Relaxed point defects in SiTeS (P21/c)

Each is one defect in a periodic cell, named by the atoms that it adds and removes. Nearby atoms may have rearranged, and its site needn't be the most stable one. Unless it was free, the lattice is the bulk crystal's, which may come from another functional.

One S vacancy (S15Si16Te16), relaxed in r2SCAN+rVV10:
47
Lattice="-1.8561 0 11.5605 5.6416 -8.9217 5.7916 5.6416 8.9217 5.7916" pbc="T T T"
Si 4.996 7.777 5.297
Te 3.973 0.919 5.706
S 4.068 -3.073 5.827
Te 0.767 -1.044 5.761
S 4.152 5.915 5.927
Si 6.142 -7.301 6.81
Si 4.488 -3.179 7.928
Si 4.506 5.728 8.03
S 0.261 1.424 8.428
Te 3.377 -5.355 8.557
Te 6.854 -3.622 8.63
S 6.721 1.338 8.611
Te 3.488 3.496 8.613
S 3.697 -1.358 8.731
Te 6.885 5.361 8.766
Si 5.823 -5.949 8.901
Si 5.857 3.139 9.388
Si 4.044 -1.287 10.85
Si 3.993 7.6 10.925
S 6.405 -6.16 10.985
Te 3.023 0.942 11.486
S 6.235 3.074 11.497
S 3.159 -3.079 11.61
Te 6.407 -0.958 11.65
Te 9.492 1.045 11.667
S 3.094 5.868 11.802
Si 5.434 -7.715 12.121
Te -0.263 -0.664 12.142
Si 5.381 1.276 12.278
Si 3.585 -3.2 13.709
Si 3.577 5.816 13.896
Te 2.561 -5.424 14.334
Te 5.972 -3.577 14.402
S 5.76 1.377 14.39
S 2.744 -1.398 14.509
Te 2.549 3.575 14.494
S 9.214 -1.441 14.623
Te 5.956 5.418 14.608
Si 4.938 -5.781 15.091
Si 4.933 3.182 15.198
Si 3.13 -1.301 16.617
S 5.299 -5.769 17.214
Te 8.653 0.928 17.314
S 5.351 3.049 17.297
Te 5.496 -0.973 17.403
Si 4.481 1.246 18.061
S 8.503 -1.248 20.505

One S vacancy (S15Si16Te16, charge +2), relaxed in HSE06:
47
Lattice="-1.8561 0 11.5605 5.6416 -8.9217 5.7916 5.6416 8.9217 5.7916" pbc="T T T"
Te 0.785 -0.902 5.724
Te 3.967 0.909 5.743
S 4.127 -3.096 5.862
S 4.08 5.734 5.905
Si 6.304 1.27 6.549
Si 4.446 -3.109 7.953
Si 4.485 5.707 8.022
S 0.154 1.408 8.585
S 6.709 1.385 8.645
Te 3.467 -5.374 8.69
Te 3.474 3.502 8.65
Te 6.819 -3.323 8.814
S 3.572 -1.357 8.778
Te 6.836 5.39 8.816
Si 5.828 3.165 9.427
Si 5.54 -5.076 9.903
Si 4.051 7.652 10.824
Si 4.073 -1.239 10.861
Te 9.536 0.835 11.269
S 6.462 -5.971 11.505
S 6.216 3.085 11.532
Te -0.172 -1.058 11.636
Te 3.014 0.922 11.552
S 3.232 5.847 11.622
S 3.312 -3.079 11.66
Te 6.404 -0.891 11.684
Si 5.363 -7.698 12.282
Si 5.361 1.301 12.334
Si 3.636 5.678 13.714
Si 3.654 -3.138 13.778
Te 2.606 -5.36 14.321
S 5.793 1.379 14.423
Te 2.577 3.497 14.357
S 9.262 -1.391 14.522
Te 6.01 -3.491 14.553
S 2.758 -1.372 14.556
Te 5.953 5.363 14.596
Si 4.949 -5.679 15.095
Si 4.907 3.154 15.207
Si 3.079 7.464 16.624
Si 3.141 -1.282 16.658
S 5.295 -5.931 17.247
Si 4.417 -7.809 17.291
Te 8.664 0.947 17.292
S 5.292 3.06 17.306
Te 5.479 -0.952 17.483
S 8.399 -1.465 20.319

One S vacancy (S15Si16Te16), loosely relaxed in HSE06:
47
Lattice="-1.8561 0 11.5605 5.6416 -8.9217 5.7916 5.6416 8.9217 5.7916" pbc="T T T"
Si 5.004 7.788 5.31
Te 3.974 0.902 5.694
Te 0.755 -1.036 5.781
S 4.088 -3.055 5.855
S 4.164 5.934 5.94
Si 6.32 1.245 6.49
Si 6.139 -7.299 6.792
Si 4.495 -3.178 7.952
Si 4.519 5.726 8.035
S 0.246 1.443 8.4
Te 3.392 -5.353 8.534
Te 6.851 -3.679 8.609
S 6.713 1.35 8.593
Te 3.493 3.511 8.6
S 3.687 -1.371 8.755
Te 6.876 5.36 8.787
Si 5.809 -5.962 8.883
Si 5.847 3.142 9.37
Si 4.054 -1.288 10.864
Si 4.008 7.597 10.928
S 6.407 -6.175 10.956
Te 3.026 0.92 11.487
S 6.232 3.067 11.472
S 3.164 -3.069 11.628
Te 6.397 -0.93 11.672
Te 9.504 1.041 11.682
S 3.118 5.884 11.829
Si 5.43 -7.711 12.097
Te -0.289 -0.656 12.175
Si 5.37 1.286 12.261
Si 3.598 -3.204 13.718
Si 3.591 5.827 13.919
Te 2.567 -5.412 14.326
Te 5.968 -3.585 14.412
S 5.759 1.39 14.366
S 2.755 -1.414 14.524
Te 2.554 3.611 14.491
S 9.22 -1.459 14.634
Te 5.949 5.372 14.605
Si 4.929 -5.774 15.079
Si 4.915 3.172 15.186
Si 3.147 -1.301 16.625
S 5.289 -5.773 17.197
Te 8.666 0.904 17.316
S 5.339 3.03 17.278
Te 5.494 -0.956 17.419
S 8.499 -1.252 20.527

One S vacancy (S15Si16Te16, charge +1, atomic moments summing to 0.5 μB), relaxed in HSE06:
47
Lattice="-1.8561 0 11.5605 5.6416 -8.9217 5.7916 5.6416 8.9217 5.7916" pbc="T T T"
Si 4.945 7.593 5.084
Te 3.991 0.853 5.595
Te 0.762 -0.817 5.684
S 4.17 -3.135 5.789
S 4.072 5.815 5.868
Si 6.217 -7.709 6.541
Si 4.432 -3.141 7.894
Si 4.489 5.723 7.966
S 6.712 1.377 8.54
Te 3.442 -5.369 8.645
S 0.15 1.271 8.637
Te 3.494 3.489 8.555
S 3.52 -1.375 8.694
Te 6.849 5.382 8.724
Te 6.683 -3.351 8.982
Si 5.841 3.164 9.336
Si 5.082 -4.671 10.359
Si 4.192 -1.237 10.712
Si 4.033 7.669 10.819
Te 9.558 0.905 11.392
S 6.186 3.089 11.448
Te 6.505 -0.837 11.511
Te 3.024 0.81 11.533
S 6.281 -5.871 11.577
S 3.613 -3.232 11.576
S 3.215 5.874 11.634
Te -0.217 -0.986 11.662
Si 5.312 -7.649 12.347
Si 5.385 1.288 12.258
Si 3.584 5.74 13.741
Si 3.824 -3.299 13.814
Te 2.686 -5.455 14.327
S 5.798 1.389 14.346
Te 2.56 3.516 14.317
S 2.875 -1.495 14.432
S 9.244 -1.403 14.52
Te 5.928 5.391 14.525
Te 6.108 -3.639 14.683
Si 4.904 3.175 15.111
Si 4.996 -5.844 15.241
Si 3.199 -1.341 16.561
S 5.289 3.058 17.215
S 5.298 -5.924 17.347
Te 8.623 0.94 17.323
Te 5.516 -0.967 17.411
Si 4.462 1.257 18.001
S 8.339 -1.41 20.337
